Relaxed surfaces of HgMnTeO6 (P-31c)

Miller indices refer to the conventional cell with roughly a = 5.1 Å, c = 9.9 Å. A slab's termination, or an adsorbate's site, needn't be the most stable one. Unless it was free, the lattice is the bulk crystal's, which may come from another functional.

A (0001) slab with H2O added as an adsorbate (2 H, 8 Hg, 8 Mn, 49 O and 8 Te atoms), relaxed in r2SCAN with the first 22 atoms held:
75
Lattice="5.0768 8.7933 0 -5.0768 8.7933 0 0 0 24.1992" pbc="T T F"
Hg -2.538 13.172 6.63
Hg 2.538 13.172 6.634
O -0.468 4.394 7.19
O 1.513 6.162 7.2
O -3.535 11.381 7.239
O 1.542 11.38 7.238
O -0.469 13.187 7.191
O 1.513 14.957 7.199
O -0.944 7.088 7.289
O -3.157 8.834 7.347
O 1.922 8.833 7.346
O -1.013 10.442 7.317
O 4.064 10.442 7.317
O -0.944 15.88 7.289
Mn -0.004 5.889 8.323
Te -2.512 7.369 8.339
Te 2.565 7.368 8.34
Mn -0.005 14.683 8.323
Te -0.014 2.866 8.382
Mn -2.522 10.215 8.366
Mn 2.555 10.214 8.365
Te -0.014 11.658 8.382
O 0.705 4.395 9.318
O 0.705 13.189 9.318
O -1.596 5.962 9.351
O 0.942 7.109 9.395
O -1.645 11.613 9.391
O 3.434 11.612 9.397
O -1.593 14.76 9.354
O 0.949 15.891 9.399
O -1.872 8.808 9.472
O 3.2 8.811 9.468
O -4.111 10.413 9.451
O 0.967 10.417 9.45
Hg -5.058 8.766 10.831
Hg 2.515 4.38 10.868
Hg 0.047 8.766 10.861
Hg 2.485 13.217 10.876
O 1.631 6.059 12.235
O -0.892 1.585 12.344
O 1.546 2.755 12.28
O -0.701 4.381 12.304
O -0.986 7.128 12.327
O 1.9 8.789 12.314
O -0.926 10.417 12.256
O 1.569 11.559 12.3
O -0.642 13.161 12.252
O -3.456 6.04 12.364
O -3.25 8.759 12.354
O -0.897 16.003 12.353
Te 0.052 5.832 13.334
Mn 2.548 7.297 13.345
Te -2.514 10.301 13.324
Te 2.541 10.294 13.336
Mn -0.025 2.965 13.385
Mn -2.541 7.348 13.37
Mn -0.036 11.751 13.353
Te -0.016 14.6 13.39
O -1.546 2.707 14.432
O 0.631 4.373 14.376
O 3.474 6.097 14.408
O 0.995 7.126 14.358
O -1.982 8.789 14.408
O 0.933 10.482 14.445
O -1.54 11.536 14.388
O 0.601 13.124 14.396
O 1.008 1.792 14.487
O -1.546 6.122 14.531
O -4.035 7.04 14.52
O 2.997 8.768 14.508
Hg 5.058 8.812 15.071
H -1.274 6.558 15.405
Hg 0.147 9.027 15.679
O -0.66 7.481 16.71
H -1.34 7.819 17.302

A (0001) slab with H2O added as an adsorbate (2 H, 8 Hg, 8 Mn, 49 O and 8 Te atoms), relaxed in r2SCAN with the first 22 atoms held:
75
Lattice="5.0768 8.7933 0 -5.0768 8.7933 0 0 0 24.1992" pbc="T T F"
Hg -2.538 13.172 6.63
Hg 2.538 13.172 6.634
O -0.468 4.394 7.19
O 1.513 6.162 7.2
O -3.535 11.381 7.239
O 1.542 11.38 7.238
O -0.469 13.187 7.191
O 1.513 14.957 7.199
O -0.944 7.088 7.289
O -3.157 8.834 7.347
O 1.922 8.833 7.346
O -1.013 10.442 7.317
O 4.064 10.442 7.317
O -0.944 15.88 7.289
Mn -0.004 5.889 8.323
Te -2.512 7.369 8.339
Te 2.565 7.368 8.34
Mn -0.005 14.683 8.323
Te -0.014 2.866 8.382
Mn -2.522 10.215 8.366
Mn 2.555 10.214 8.365
Te -0.014 11.658 8.382
O 0.705 4.398 9.315
O 0.709 13.191 9.316
O -1.596 5.967 9.357
O 0.948 7.099 9.398
O -4.112 10.412 9.449
O -1.642 11.611 9.395
O 3.431 11.615 9.389
O -1.595 14.756 9.353
O 0.947 15.893 9.398
O -1.876 8.809 9.471
O 3.202 8.808 9.471
O 0.968 10.417 9.451
Hg -5.028 8.766 10.849
Hg 0.028 8.767 10.832
Hg 2.494 4.451 10.869
Hg 2.485 13.218 10.875
O 1.565 2.799 12.227
O -0.938 1.64 12.253
O -0.688 4.399 12.256
O -3.493 6.1 12.346
O 1.568 6.079 12.325
O 4.106 7.196 12.312
O -3.2 8.795 12.345
O -0.889 10.389 12.331
O 1.573 11.591 12.294
O -0.659 13.176 12.253
O -0.951 7.234 12.381
O 1.802 8.791 12.368
Mn -0.011 2.964 13.314
Te -2.542 10.337 13.309
Te 2.554 10.302 13.312
Te -0.038 5.82 13.394
Mn -2.538 7.329 13.392
Mn 2.538 7.315 13.374
Mn -0.019 11.782 13.371
Te -0.047 14.632 13.372
O 0.946 1.738 14.364
O -1.524 2.72 14.417
O 0.601 4.336 14.378
O -1.605 6.127 14.447
O 3.471 6.121 14.425
O 3.083 8.796 14.432
O -1.549 11.548 14.397
O 0.598 13.181 14.392
O 1.029 7.03 14.524
O -4.103 7.105 14.501
O -2.088 8.817 14.523
O 1.013 10.607 14.486
Hg -0.009 8.819 15.035
Hg -5.011 8.68 15.49
H -1.112 2.112 15.852
O -0.693 1.616 16.638
H 0.078 2.163 16.844

A (0001) slab with NH3 added as an adsorbate (3 H, 8 Hg, 8 Mn, 1 N, 48 O and 8 Te atoms), relaxed in r2SCAN with the first 22 atoms held:
76
Lattice="5.0768 8.7933 0 -5.0768 8.7933 0 0 0 24.1992" pbc="T T F"
Hg -2.538 13.172 6.63
Hg 2.538 13.172 6.634
O -0.468 4.394 7.19
O 1.513 6.162 7.2
O -3.535 11.381 7.239
O 1.542 11.38 7.238
O -0.469 13.187 7.191
O 1.513 14.957 7.199
O -0.944 7.088 7.289
O -3.157 8.834 7.347
O 1.922 8.833 7.346
O -1.013 10.442 7.317
O 4.064 10.442 7.317
O -0.944 15.88 7.289
Mn -0.004 5.889 8.323
Te -2.512 7.369 8.339
Te 2.565 7.368 8.34
Mn -0.005 14.683 8.323
Te -0.014 2.866 8.382
Mn -2.522 10.215 8.366
Mn 2.555 10.214 8.365
Te -0.014 11.658 8.382
O 0.704 4.398 9.314
O 0.709 13.191 9.316
O -1.596 5.966 9.357
O 0.948 7.098 9.399
O -4.112 10.412 9.449
O -1.64 11.611 9.397
O 3.431 11.615 9.388
O -1.596 14.755 9.353
O 0.947 15.894 9.398
O -1.875 8.81 9.47
O 3.202 8.808 9.471
O 0.968 10.416 9.451
Hg 0.034 8.771 10.832
Hg 2.498 4.46 10.868
Hg -5.024 8.767 10.854
Hg 2.489 13.211 10.877
O -0.924 1.648 12.24
O 1.583 2.815 12.228
O -0.679 4.41 12.254
O -3.487 6.107 12.345
O 1.574 6.087 12.328
O 4.107 7.186 12.303
O -3.186 8.803 12.343
O 1.582 11.584 12.297
O -0.647 13.167 12.255
O -0.943 7.246 12.387
O 1.809 8.794 12.379
O -0.873 10.382 12.351
Mn -0.004 2.969 13.314
Te -2.538 10.348 13.314
Te 2.579 10.302 13.316
Te -0.03 5.825 13.394
Mn -2.534 7.339 13.389
Mn 2.551 7.321 13.379
Mn -0.001 11.78 13.378
Te -0.043 14.629 13.365
O 0.946 1.738 14.358
O -1.513 2.735 14.404
O 0.604 4.343 14.384
O -1.599 6.137 14.447
O 3.481 6.118 14.426
O 3.121 8.796 14.427
O -1.535 11.548 14.408
O 0.612 13.187 14.393
O 1.041 7.031 14.532
O -4.109 7.118 14.488
O -2.095 8.822 14.533
O 1.038 10.613 14.502
Hg -0.007 8.822 14.975
Hg -4.936 8.627 15.584
H -1.018 2.059 15.989
N -0.512 1.516 16.725
H 0.295 2.069 16.991
H 3.97 10.149 17.529

A (0001) slab with NH3 added as an adsorbate (3 H, 8 Hg, 8 Mn, 1 N, 48 O and 8 Te atoms), relaxed in r2SCAN with the first 22 atoms held:
76
Lattice="5.0768 8.7933 0 -5.0768 8.7933 0 0 0 24.1992" pbc="T T F"
Hg -2.538 13.172 6.63
Hg 2.538 13.172 6.634
O -0.468 4.394 7.19
O 1.513 6.162 7.2
O -3.535 11.381 7.239
O 1.542 11.38 7.238
O -0.469 13.187 7.191
O 1.513 14.957 7.199
O -0.944 7.088 7.289
O -3.157 8.834 7.347
O 1.922 8.833 7.346
O -1.013 10.442 7.317
O 4.064 10.442 7.317
O -0.944 15.88 7.289
Mn -0.004 5.889 8.323
Te -2.512 7.369 8.339
Te 2.565 7.368 8.34
Mn -0.005 14.683 8.323
Te -0.014 2.866 8.382
Mn -2.522 10.215 8.366
Mn 2.555 10.214 8.365
Te -0.014 11.658 8.382
O 0.705 4.398 9.314
O 0.709 13.191 9.317
O -1.596 5.967 9.357
O 0.948 7.099 9.399
O -4.112 10.412 9.449
O -1.641 11.611 9.396
O 3.431 11.615 9.388
O -1.596 14.755 9.353
O 0.946 15.894 9.398
O -1.875 8.809 9.471
O 3.201 8.808 9.472
O 0.969 10.417 9.452
Hg 0.028 8.768 10.831
Hg 2.489 4.453 10.869
Hg -5.029 8.765 10.851
Hg 2.484 13.209 10.878
O -0.941 1.643 12.236
O 1.569 2.799 12.222
O -0.687 4.403 12.249
O -3.498 6.093 12.349
O 1.566 6.081 12.327
O 4.099 7.183 12.307
O -3.196 8.789 12.339
O 1.562 11.581 12.298
O -0.665 13.162 12.259
O -0.952 7.236 12.387
O 1.794 8.79 12.375
O -0.888 10.375 12.351
Mn -0.017 2.96 13.308
Te -2.554 10.335 13.312
Te 2.562 10.3 13.314
Te -0.037 5.815 13.393
Mn -2.542 7.325 13.389
Mn 2.54 7.318 13.378
Mn -0.021 11.774 13.381
Te -0.056 14.624 13.369
O 0.927 1.723 14.351
O -1.526 2.733 14.398
O 0.599 4.332 14.377
O -1.606 6.124 14.448
O 3.47 6.118 14.43
O 3.105 8.795 14.424
O -1.556 11.538 14.407
O 0.591 13.18 14.4
O 1.03 7.025 14.531
O -2.107 8.81 14.531
O 1.023 10.608 14.504
O 0.962 15.901 14.493
Hg -0.022 8.818 14.981
Hg -4.954 8.62 15.578
H -1.01 2.065 15.96
N -0.567 1.495 16.716
H 0.217 2.025 17.082
H 3.844 10.099 17.455

A (0001) slab (8 Hg, 8 Mn, 48 O and 8 Te atoms), relaxed in r2SCAN with the first 22 atoms held:
72
Lattice="5.0768 8.7933 0 -5.0768 8.7933 0 0 0 24.1992" pbc="T T F"
Hg -2.538 13.172 6.63
Hg 2.538 13.172 6.634
O -0.468 4.394 7.19
O 1.513 6.162 7.2
O -3.535 11.381 7.239
O 1.542 11.38 7.238
O -0.469 13.187 7.191
O 1.513 14.957 7.199
O -0.944 7.088 7.289
O -3.157 8.834 7.347
O 1.922 8.833 7.346
O -1.013 10.442 7.317
O 4.064 10.442 7.317
O -0.944 15.88 7.289
Mn -0.004 5.889 8.323
Te -2.512 7.369 8.339
Te 2.565 7.368 8.34
Mn -0.005 14.683 8.323
Te -0.014 2.866 8.382
Mn -2.522 10.215 8.366
Mn 2.555 10.214 8.365
Te -0.014 11.658 8.382
O 0.707 4.397 9.315
O 0.708 13.19 9.315
O -1.595 5.965 9.354
O 0.947 7.101 9.398
O 0.967 10.414 9.45
O -1.642 11.612 9.395
O 3.434 11.612 9.393
O -1.595 14.758 9.356
O 0.947 15.894 9.398
O -1.879 8.809 9.473
O 3.198 8.809 9.472
O -4.11 10.415 9.451
Hg -5.027 8.765 10.837
Hg 0.049 8.765 10.837
Hg 2.49 4.428 10.874
Hg 2.491 13.221 10.875
O -0.657 4.384 12.238
O -0.658 13.177 12.238
O -0.894 1.581 12.317
O 1.573 2.778 12.261
O -3.484 6.092 12.314
O 1.593 6.092 12.314
O -0.893 10.373 12.317
O 1.574 11.571 12.261
O -0.942 7.228 12.357
O 4.135 7.228 12.358
O -3.244 8.796 12.397
O 1.832 8.795 12.397
Mn -0.014 2.979 13.347
Te -2.522 10.327 13.329
Te 2.555 10.327 13.329
Mn -0.014 11.772 13.346
Te -0.025 5.824 13.372
Mn -2.533 7.303 13.389
Mn 2.544 7.303 13.389
Te -0.025 14.617 13.372
O -1.524 2.75 14.394
O 0.619 4.359 14.365
O -1.593 6.105 14.422
O 3.484 6.105 14.422
O -1.524 11.544 14.394
O 0.619 13.152 14.365
O 0.999 1.813 14.473
O -4.05 7.029 14.512
O 1.026 7.03 14.512
O -2.069 8.799 14.522
O 3.009 8.799 14.522
O 0.999 10.606 14.473
Hg 0.002 0.021 15.078
Hg 0.001 8.815 15.078
